Relaxed structures: P42/mnm MoO2(100) on I-42d AgAlTe2(103)

11 cells of MoO2(100) on 2 of AgAlTe2(103), with [014] along [3-1-1]; the film is strained by −0.4% and −2.0% in the plane and +1.2% along its normal. The learned potential PET-MAD placed the film on the substrate, for up to three pairs of terminations. DFT then relaxed up to 6 Å on each side of the interface, with the rest of the substrate held and the rest of the film rigid, and the same atoms of each slab alone.

The interface (24 Ag, 24 Al, 55 Mo, 110 O and 48 Te atoms), relaxed in r2SCAN+rVV10:
261
Lattice="3.1689 11.2497 0 -12.6755 0 0 0 0 46.08" pbc="T T F"
Te -5.31 9.081 6.593
Te 1.028 9.081 6.593
Te -11.176 4.655 7.135
Te -4.838 4.655 7.135
Ag -3.455 10.661 7.572
Ag 2.883 10.661 7.572
Ag -10.143 7.132 7.88
Ag -3.805 7.132 7.88
Al -9.99 3.055 8.605
Al -3.652 3.055 8.605
Te -10.844 0.604 8.657
Te -4.506 0.604 8.657
Al -6.265 9.588 8.907
Al 0.073 9.588 8.907
Te -7.889 7.552 9.458
Te -1.551 7.552 9.458
Ag -5.988 5.369 9.558
Ag 0.35 5.369 9.558
Te -8.001 3.336 10.237
Te -1.663 3.336 10.237
Ag -6.424 1.049 10.669
Ag -0.086 1.049 10.669
Te -4.762 10.008 11.038
Te 1.576 10.008 11.038
Al -9.456 8.01 11.501
Al -3.119 8.01 11.501
Te -10.962 5.897 11.937
Te -4.625 5.897 11.937
Al -9.507 3.754 12.361
Al -3.169 3.754 12.361
Te -11.091 1.72 12.853
Te -4.753 1.72 12.853
Ag -6.338 10.718 13.208
Ag 0 10.718 13.208
Te -8.051 8.575 13.631
Te -1.713 8.575 13.631
Ag -6.338 6.432 14.055
Ag 0 6.432 14.055
Te -7.922 4.181 14.41
Te -1.584 4.181 14.41
Al -6.338 2.146 14.902
Al 0 2.146 14.902
Te -7.794 0.003 15.326
Te -1.456 0.003 15.326
Al -9.507 9.11 15.749
Al -3.169 9.11 15.749
Te -4.753 7.076 16.241
Te 1.584 7.076 16.241
Ag -9.507 4.824 16.596
Ag -3.169 4.824 16.596
Te -11.22 2.681 17.02
Te -4.882 2.681 17.02
Ag -9.507 0.538 17.444
Ag -3.169 0.538 17.444
Te -7.922 9.536 17.798
Te -1.584 9.536 17.798
Al -6.338 7.502 18.291
Al 0 7.502 18.291
Te -7.794 5.359 18.714
Te -1.456 5.359 18.714
Al -6.338 3.216 19.138
Al 0 3.216 19.138
Te -7.922 1.182 19.63
Te -1.584 1.182 19.63
Ag -9.507 10.18 19.985
Ag -3.169 10.18 19.985
Te -4.882 8.037 20.409
Te 1.456 8.037 20.409
Ag -9.507 5.894 20.832
Ag -3.169 5.894 20.832
Te -11.071 3.63 21.153
Te -4.788 3.656 21.237
Al -3.222 1.596 21.642
Al -9.541 1.547 21.65
Te -7.795 10.633 22.102
Te -1.492 10.708 22.131
Al -6.348 8.475 22.544
Al 0.013 8.593 22.518
Ag -0.232 4.274 23.131
Te -7.966 6.442 23.14
Te -1.639 6.627 23.088
Ag -6.344 4.217 23.529
Te -1.56 1.921 23.626
Te -8.038 1.993 23.729
Ag -3.239 10.997 24.24
Ag -9.402 10.925 24.305
Te -5.006 8.937 24.69
Te 1.42 8.922 24.652
Al -9.786 6.837 25.009
Al -3.154 7.219 25.165
Te -11.1 4.528 25.283
Te -4.306 4.713 25.449
Al -9.631 2.503 25.708
Al -2.519 2.896 25.802
Te -11.697 0.96 26.609
Te -5.818 0.881 26.751
O -9.631 7.045 26.788
O -2.553 7.888 26.753
O -1.35 3.708 26.872
O -7.875 9.066 26.887
O -0.418 10.009 26.909
O -2.703 1.547 26.97
O -5.824 10.871 26.964
O -8.579 2.649 27.104
O -7.024 4.835 27.133
O -5.075 6.972 27.391
O 0.303 6.128 27.465
Mo 0.2 4.146 28.15
Mo -5.363 5.037 28.103
Mo -3.339 0.087 28.174
Mo -8.622 0.976 28.193
Mo -1.193 2.222 28.205
Mo -6.882 3.249 28.174
Mo -10.728 6.269 28.23
Mo -1.679 9.211 28.212
Mo -3.555 7.311 28.334
Mo -8.855 8.192 28.256
Mo -7.147 10.245 28.275
O -1.546 0.386 29.11
O -10.687 4.53 29.104
O -3.447 5.547 29.051
O -5.139 3.412 29.211
O -8.831 6.495 29.185
O -1.68 7.548 29.221
O 0.344 2.536 29.34
O -7.249 8.573 29.321
O -0.096 9.66 29.303
O -7.093 1.421 29.373
O -9.997 9.123 29.421
O -5.512 10.582 29.361
O -9.668 1.873 29.515
O -2.397 2.948 29.51
O -0.74 4.971 29.589
O -6.128 5.938 29.631
O -2.742 10.088 29.577
O -4.277 0.908 29.651
O -7.926 3.983 29.674
O 1.095 7.09 29.718
O -8.277 11.165 29.676
O -4.47 8.114 29.751
Mo 2.67 10.733 30.641
Mo -5.962 0.509 30.68
Mo -11.251 1.671 30.694
Mo -4.053 2.698 30.661
Mo -9.668 3.526 30.665
Mo -2.42 4.619 30.658
Mo -7.796 5.735 30.699
Mo -0.691 6.67 30.698
Mo -6.226 7.597 30.738
Mo 1.102 8.837 30.696
Mo -4.342 9.871 30.749
O -0.328 1.222 31.704
O -5.784 2.261 31.721
O -4.122 4.352 31.741
O -9.549 5.313 31.672
O -2.381 6.374 31.729
O -7.56 0.233 31.842
O -11.295 3.329 31.79
O -7.864 7.382 31.8
O -0.621 8.393 31.756
O -6.073 9.381 31.757
O 1.058 10.501 31.785
O -10.271 0.742 32.103
O -3.076 1.786 32.079
O -8.573 2.773 32.077
O -1.375 3.807 32.077
O -6.833 4.841 32.126
O 0.36 5.863 32.09
O -5.122 6.867 32.12
O 2.106 7.921 32.093
O -3.366 8.933 32.118
O -8.872 9.933 32.062
O -1.668 10.951 32.096
Mo -3.135 0.059 33.164
Mo -8.608 1.082 33.164
Mo -1.406 2.105 33.164
Mo -6.88 3.127 33.164
Mo 0.322 4.15 33.164
Mo -5.151 5.173 33.164
Mo -10.625 6.196 33.164
Mo -3.423 7.218 33.164
Mo -8.896 8.241 33.164
Mo -1.694 9.264 33.164
Mo -7.168 10.286 33.164
O -1.464 0.404 34.273
O -6.937 1.427 34.273
O 0.265 2.449 34.273
O -5.209 3.472 34.273
O -10.682 4.495 34.273
O -3.48 5.518 34.273
O -8.954 6.54 34.273
O -1.752 7.563 34.273
O -7.225 8.586 34.273
O -0.023 9.608 34.273
O -5.497 10.631 34.273
O -4.196 0.906 34.592
O -9.67 1.929 34.592
O -2.468 2.951 34.592
O -7.941 3.974 34.592
O -0.739 4.997 34.592
O -6.213 6.019 34.592
O 0.989 7.042 34.592
O -4.484 8.065 34.592
O -9.958 9.088 34.592
O -2.756 10.11 34.592
O -8.229 11.133 34.592
Mo -5.889 0.579 35.62
Mo -11.362 1.601 35.62
Mo -4.16 2.624 35.62
Mo -9.634 3.647 35.62
Mo -2.432 4.669 35.62
Mo -7.905 5.692 35.62
Mo -0.703 6.715 35.62
Mo -6.177 7.737 35.62
Mo 1.025 8.76 35.62
Mo -4.448 9.783 35.62
Mo 2.754 10.806 35.62
O -7.559 0.228 36.791
O -0.357 1.251 36.791
O -5.83 2.274 36.791
O -11.304 3.296 36.791
O -4.102 4.319 36.791
O -9.575 5.342 36.791
O -2.373 6.364 36.791
O -7.847 7.387 36.791
O -0.645 8.41 36.791
O -6.118 9.432 36.791
O 1.084 10.455 36.791
O -10.349 0.789 37.19
O -3.147 1.812 37.19
O -8.621 2.835 37.19
O -1.419 3.857 37.19
O -6.892 4.88 37.19
O 0.31 5.903 37.19
O -5.164 6.926 37.19
O 2.038 7.948 37.19
O -3.435 8.971 37.19
O -8.909 9.994 37.19
O -1.707 11.016 37.19
Mo -3.123 0.051 38.075
Mo -8.597 1.073 38.075
Mo -1.395 2.096 38.075
Mo -6.868 3.119 38.075
Mo 0.334 4.141 38.075
Mo -5.14 5.164 38.075
Mo -10.613 6.187 38.075
Mo -3.411 7.209 38.075
Mo -8.885 8.232 38.075
Mo -1.683 9.255 38.075
Mo -7.156 10.278 38.075
O -2.14 0.968 39.425
O -7.614 1.991 39.425
O -0.412 3.014 39.425
O -5.885 4.037 39.425
O 1.317 5.059 39.425
O -4.157 6.082 39.425
O -9.63 7.105 39.425
O -2.428 8.127 39.425
O -7.902 9.15 39.425
O -0.7 10.173 39.425
O -6.173 11.195 39.425

The strained slab of P42/mnm MoO2(100) alone (55 Mo and 110 O atoms), relaxed in r2SCAN+rVV10:
165
Lattice="3.1689 11.2497 0 -12.6755 0 0 0 0 25.6" pbc="T T F"
O -8.098 2.167 6.649
O -0.889 3.145 6.616
O -4.646 6.258 6.642
O -10.115 7.216 6.607
O -1.2 10.345 6.645
O -9.872 0.079 6.653
O -2.69 1.119 6.659
O -6.425 4.178 6.657
O 0.727 5.271 6.7
O -2.953 8.26 6.652
O -8.419 9.354 6.666
Mo -8.709 0.89 7.94
Mo -5.254 4.982 7.94
Mo -9.008 8.04 7.939
Mo -1.794 9.061 7.946
Mo -1.49 1.892 7.95
Mo -7.015 2.959 8.027
Mo 0.164 3.96 7.984
Mo -10.721 6.024 7.983
Mo -3.565 7.053 8.021
Mo -7.302 10.124 8.029
Mo -0.125 11.151 8.016
O -1.435 0.048 8.669
O -6.874 1.093 8.655
O 0.355 2.119 8.657
O -5.142 3.148 8.662
O -10.662 4.164 8.668
O -3.417 5.194 8.656
O -8.86 6.211 8.657
O -1.703 7.223 8.67
O -7.18 8.258 8.668
O 0.044 9.296 8.658
O -5.426 10.305 8.657
O -9.666 1.653 9.306
O -2.458 2.696 9.287
O -8.043 3.783 9.349
O -0.799 4.776 9.318
O -6.205 5.75 9.305
O 0.95 6.812 9.293
O -9.975 8.811 9.293
O -2.748 9.843 9.3
O -8.329 10.934 9.342
O -4.287 0.72 9.359
O -4.584 7.877 9.353
Mo -6.071 0.304 10.38
Mo -11.385 1.501 10.379
Mo -4.173 2.538 10.374
Mo -9.825 3.362 10.377
Mo -2.587 4.427 10.376
Mo -7.92 5.599 10.376
Mo -0.793 6.553 10.383
Mo -6.362 7.457 10.38
Mo 0.954 8.616 10.375
Mo -4.462 9.695 10.376
Mo 2.569 10.527 10.378
O -0.497 1.088 11.312
O -5.962 2.118 11.312
O -9.708 5.179 11.306
O -6.25 9.274 11.308
O -7.758 0.123 11.39
O -11.506 3.187 11.395
O -4.292 4.216 11.385
O -2.53 6.221 11.354
O -8.046 7.279 11.395
O -0.808 8.283 11.358
O 0.887 10.333 11.393
O -10.458 0.611 11.793
O -3.247 1.643 11.782
O -8.745 2.645 11.789
O -1.544 3.663 11.789
O -6.999 4.702 11.791
O 0.197 5.729 11.778
O -5.293 6.735 11.795
O 1.921 7.762 11.792
O -3.539 8.796 11.788
O -9.033 9.804 11.783
O -1.841 10.822 11.794
Mo -8.753 0.922 12.838
Mo -1.551 1.945 12.838
Mo -7.025 2.968 12.838
Mo 0.178 3.991 12.838
Mo -5.296 5.013 12.838
Mo -10.77 6.036 12.838
Mo -3.567 7.059 12.838
Mo -9.041 8.081 12.838
Mo -1.839 9.104 12.838
Mo -7.312 10.127 12.838
Mo -0.11 11.149 12.838
O -1.608 0.244 13.946
O -7.082 1.267 13.946
O 0.12 2.29 13.946
O -5.353 3.312 13.946
O -10.827 4.335 13.946
O -3.625 5.358 13.946
O -9.098 6.381 13.946
O -1.896 7.403 13.946
O -7.37 8.426 13.946
O -0.168 9.449 13.946
O -5.641 10.471 13.946
O -4.341 0.746 14.265
O -9.814 1.769 14.265
O -2.612 2.792 14.265
O -8.086 3.814 14.265
O -0.884 4.837 14.265
O -6.357 5.86 14.265
O 0.845 6.883 14.265
O -4.629 7.905 14.265
O -10.102 8.928 14.265
O -2.9 9.951 14.265
O -8.374 10.973 14.265
Mo -6.034 0.419 15.293
Mo -11.507 1.442 15.293
Mo -4.305 2.464 15.293
Mo -9.778 3.487 15.293
Mo -2.576 4.51 15.293
Mo -8.05 5.532 15.293
Mo -0.848 6.555 15.293
Mo -6.321 7.578 15.293
Mo 0.881 8.601 15.293
Mo -4.593 9.623 15.293
Mo 2.609 10.646 15.293
O -7.704 0.069 16.464
O -0.501 1.091 16.464
O -5.975 2.114 16.464
O -11.448 3.137 16.464
O -4.246 4.159 16.464
O -9.72 5.182 16.464
O -2.518 6.205 16.464
O -7.992 7.227 16.464
O -0.79 8.25 16.464
O -6.263 9.273 16.464
O 0.939 10.296 16.464
O -10.494 0.63 16.863
O -3.292 1.652 16.863
O -8.766 2.675 16.863
O -1.564 3.698 16.863
O -7.037 4.721 16.863
O 0.165 5.743 16.863
O -5.309 6.766 16.863
O 1.893 7.789 16.863
O -3.58 8.811 16.863
O -9.054 9.834 16.863
O -1.852 10.857 16.863
Mo -8.741 0.914 17.748
Mo -1.539 1.936 17.748
Mo -7.013 2.959 17.748
Mo 0.189 3.982 17.748
Mo -5.284 5.005 17.748
Mo -10.758 6.027 17.748
Mo -3.556 7.05 17.748
Mo -9.029 8.073 17.748
Mo -1.827 9.095 17.748
Mo -7.301 10.118 17.748
Mo -0.099 11.141 17.748
O -2.285 0.809 19.098
O -7.758 1.831 19.098
O -0.556 2.854 19.098
O -6.03 3.877 19.098
O 1.172 4.9 19.098
O -4.301 5.922 19.098
O -9.775 6.945 19.098
O -2.573 7.968 19.098
O -8.046 8.99 19.098
O -0.844 10.013 19.098
O -6.318 11.036 19.098

The interface (24 Ag, 24 Al, 55 Mo, 110 O and 48 Te atoms), relaxed in r2SCAN+rVV10:
261
Lattice="3.1689 11.2497 0 -12.6755 0 0 0 0 48" pbc="T T F"
Te -8.032 10.504 6.511
Te -1.694 10.504 6.511
Te -7.797 6.382 7.539
Te -1.459 6.382 7.539
Al -6.921 8.826 7.901
Al -0.583 8.826 7.901
Te -7.941 2.262 8.67
Te -1.604 2.262 8.67
Ag -12.418 0.035 8.825
Ag -6.08 0.035 8.825
Al -6.733 4.503 8.924
Al -0.395 4.503 8.924
Te -4.88 9.203 9.476
Te 1.458 9.203 9.476
Ag -9.403 7.072 9.746
Ag -3.066 7.072 9.746
Te -10.951 4.788 10.327
Te -4.613 4.788 10.327
Al -9.485 2.597 10.748
Al -3.147 2.597 10.748
Te -10.995 0.517 11.178
Te -4.657 0.517 11.178
Al -6.312 9.657 11.613
Al 0.025 9.657 11.613
Te -7.926 7.63 12.078
Te -1.588 7.63 12.078
Ag -6.338 5.362 12.454
Ag 0 5.362 12.454
Te -8.051 3.219 12.878
Te -1.713 3.219 12.878
Ag -6.338 1.076 13.302
Ag 0 1.076 13.302
Te -4.753 10.074 13.656
Te 1.584 10.074 13.656
Al -9.507 8.04 14.149
Al -3.169 8.04 14.149
Te -10.962 5.897 14.572
Te -4.625 5.897 14.572
Al -9.507 3.754 14.996
Al -3.169 3.754 14.996
Te -11.091 1.72 15.488
Te -4.753 1.72 15.488
Ag -6.338 10.718 15.843
Ag 0 10.718 15.843
Te -8.051 8.575 16.267
Te -1.713 8.575 16.267
Ag -6.338 6.432 16.69
Ag 0 6.432 16.69
Te -7.922 4.181 17.045
Te -1.584 4.181 17.045
Al -6.338 2.146 17.537
Al 0 2.146 17.537
Te -7.794 0.003 17.961
Te -1.456 0.003 17.961
Al -9.507 9.11 18.384
Al -3.169 9.11 18.384
Te -4.753 7.076 18.877
Te 1.584 7.076 18.877
Ag -9.507 4.824 19.232
Ag -3.169 4.824 19.232
Te -11.22 2.681 19.655
Te -4.882 2.681 19.655
Ag -9.507 0.538 20.079
Ag -3.169 0.538 20.079
Te -7.922 9.536 20.434
Te -1.584 9.536 20.434
Al -6.338 7.502 20.926
Al 0 7.502 20.926
Te -7.794 5.359 21.349
Te -1.456 5.359 21.349
Al -6.291 3.241 21.816
Al 0.047 3.238 21.822
Te -7.957 1.261 22.287
Te -1.617 1.255 22.287
Ag -9.549 10.246 22.63
Ag -3.233 10.235 22.616
Te -4.862 7.98 23.048
Te 1.499 7.982 23.03
Ag -9.257 5.823 23.648
Ag -2.906 5.853 23.653
Te -11.126 3.707 23.926
Te -4.767 3.724 23.894
Al -9.425 1.713 24.447
Al -3.107 1.703 24.431
Al -6.869 8.329 24.645
Al -0.504 8.352 24.622
Te -7.744 10.763 24.708
Te -1.429 10.765 24.691
Ag -7.028 4.348 25.421
Ag -0.708 4.308 25.487
Te -8.217 6.748 25.998
Te -1.828 6.766 25.99
Ag -0.035 0.516 26.386
Ag -6.337 0.443 26.471
Te -8.277 2.239 26.677
Te -2.038 2.208 26.705
O -12.112 0.644 28.693
O -5.046 1.681 28.697
O -8.812 4.875 28.717
O 0.209 7.849 28.715
O -5.279 8.822 28.712
O 1.947 9.842 28.7
O -3.465 10.872 28.688
O -10.763 2.924 28.833
O -1.561 5.744 28.767
O -7.077 6.896 28.816
O -3.547 4.057 28.866
Mo -3.911 2.535 29.984
Mo -9.354 3.551 30.007
Mo -0.404 6.605 30.045
Mo -4.153 9.663 30.026
Mo -9.629 10.665 30.04
Mo -5.629 0.491 30.105
Mo -11.165 1.543 30.098
Mo -2.215 4.616 30.149
Mo -7.672 5.578 30.083
Mo -5.89 7.654 30.112
Mo 1.28 8.672 30.093
O -9.322 1.696 30.746
O -2.079 2.743 30.738
O -7.483 3.74 30.718
O -3.789 0.686 30.755
O -0.303 4.778 30.764
O -5.807 5.79 30.768
O 1.424 6.829 30.768
O -4.022 7.849 30.766
O -9.551 8.848 30.792
O -2.337 9.887 30.778
O -7.81 10.918 30.771
O -1.108 0.243 31.35
O -6.679 1.315 31.409
O 0.533 2.338 31.449
O -4.829 3.265 31.399
O -10.287 4.319 31.388
O -8.615 6.383 31.421
O -1.371 7.381 31.396
O -6.91 8.447 31.404
O 0.257 9.504 31.426
O -5.145 10.448 31.361
O -3.195 5.422 31.492
Mo -2.803 0.072 32.453
Mo -8.446 0.904 32.454
Mo -1.248 1.937 32.465
Mo -6.554 3.122 32.46
Mo 0.655 4.157 32.465
Mo -4.99 4.984 32.475
Mo -10.411 6.074 32.482
Mo -3.083 7.24 32.485
Mo -8.666 8.146 32.489
Mo -1.517 9.089 32.473
Mo -6.872 10.269 32.468
O -8.338 2.716 33.393
O -1.134 3.746 33.407
O -4.874 6.806 33.403
O -8.636 9.9 33.447
O -1.41 10.9 33.408
O -10.123 0.716 33.489
O -2.927 1.748 33.485
O -6.674 4.809 33.486
O 0.551 5.838 33.479
O -10.382 7.847 33.469
O -3.202 8.914 33.497
O -7.37 0.182 33.87
O -0.177 1.198 33.879
O -5.628 2.239 33.883
O -11.09 3.268 33.874
O -3.913 4.273 33.889
O -9.384 5.295 33.892
O -2.166 6.335 33.895
O -7.649 7.353 33.879
O -0.453 8.361 33.888
O -5.917 9.391 33.88
O 1.3 10.421 33.868
Mo -5.649 0.506 34.931
Mo -11.123 1.529 34.931
Mo -3.921 2.551 34.931
Mo -9.394 3.574 34.931
Mo -2.192 4.597 34.931
Mo -7.665 5.62 34.931
Mo -0.463 6.642 34.931
Mo -5.937 7.665 34.931
Mo 1.265 8.688 34.931
Mo -4.208 9.71 34.931
Mo 2.993 10.733 34.931
O -3.978 0.851 36.039
O -9.451 1.873 36.039
O -2.249 2.896 36.039
O -7.723 3.919 36.039
O -0.521 4.941 36.039
O -5.994 5.964 36.039
O 1.208 6.987 36.039
O -4.266 8.009 36.039
O -9.739 9.032 36.039
O -2.537 10.055 36.039
O -8.011 11.078 36.039
O -1.237 0.33 36.358
O -6.71 1.353 36.358
O 0.492 2.375 36.358
O -4.982 3.398 36.358
O -10.455 4.421 36.358
O -3.253 5.443 36.358
O -8.727 6.466 36.358
O -1.525 7.489 36.358
O -6.998 8.511 36.358
O 0.204 9.534 36.358
O -5.27 10.557 36.358
Mo -2.929 0.003 37.386
Mo -8.403 1.025 37.386
Mo -1.201 2.048 37.386
Mo -6.674 3.071 37.386
Mo 0.528 4.093 37.386
Mo -4.946 5.116 37.386
Mo -10.42 6.139 37.386
Mo -3.218 7.161 37.386
Mo -8.691 8.184 37.386
Mo -1.489 9.207 37.386
Mo -6.963 10.229 37.386
O -10.073 0.675 38.557
O -2.871 1.698 38.557
O -8.345 2.72 38.557
O -1.143 3.743 38.557
O -6.616 4.766 38.557
O 0.586 5.788 38.557
O -4.888 6.811 38.557
O -10.361 7.834 38.557
O -3.159 8.856 38.557
O -8.633 9.879 38.557
O -1.431 10.902 38.557
O -7.39 0.213 38.956
O -0.188 1.236 38.956
O -5.662 2.259 38.956
O -11.135 3.281 38.956
O -3.933 4.304 38.956
O -9.407 5.327 38.956
O -2.205 6.349 38.956
O -7.678 7.372 38.956
O -0.476 8.395 38.956
O -5.95 9.418 38.956
O 1.252 10.44 38.956
Mo -5.637 0.497 39.841
Mo -11.111 1.52 39.841
Mo -3.909 2.543 39.841
Mo -9.382 3.565 39.841
Mo -2.18 4.588 39.841
Mo -7.654 5.611 39.841
Mo -0.452 6.633 39.841
Mo -5.925 7.656 39.841
Mo 1.277 8.679 39.841
Mo -4.197 9.701 39.841
Mo 3.005 10.724 39.841
O -11.856 0.392 41.191
O -4.654 1.415 41.191
O -10.128 2.438 41.191
O -2.926 3.46 41.191
O -8.399 4.483 41.191
O -1.197 5.506 41.191
O -6.671 6.529 41.191
O 0.531 7.551 41.191
O -4.942 8.574 41.191
O 2.26 9.597 41.191
O -3.214 10.619 41.191
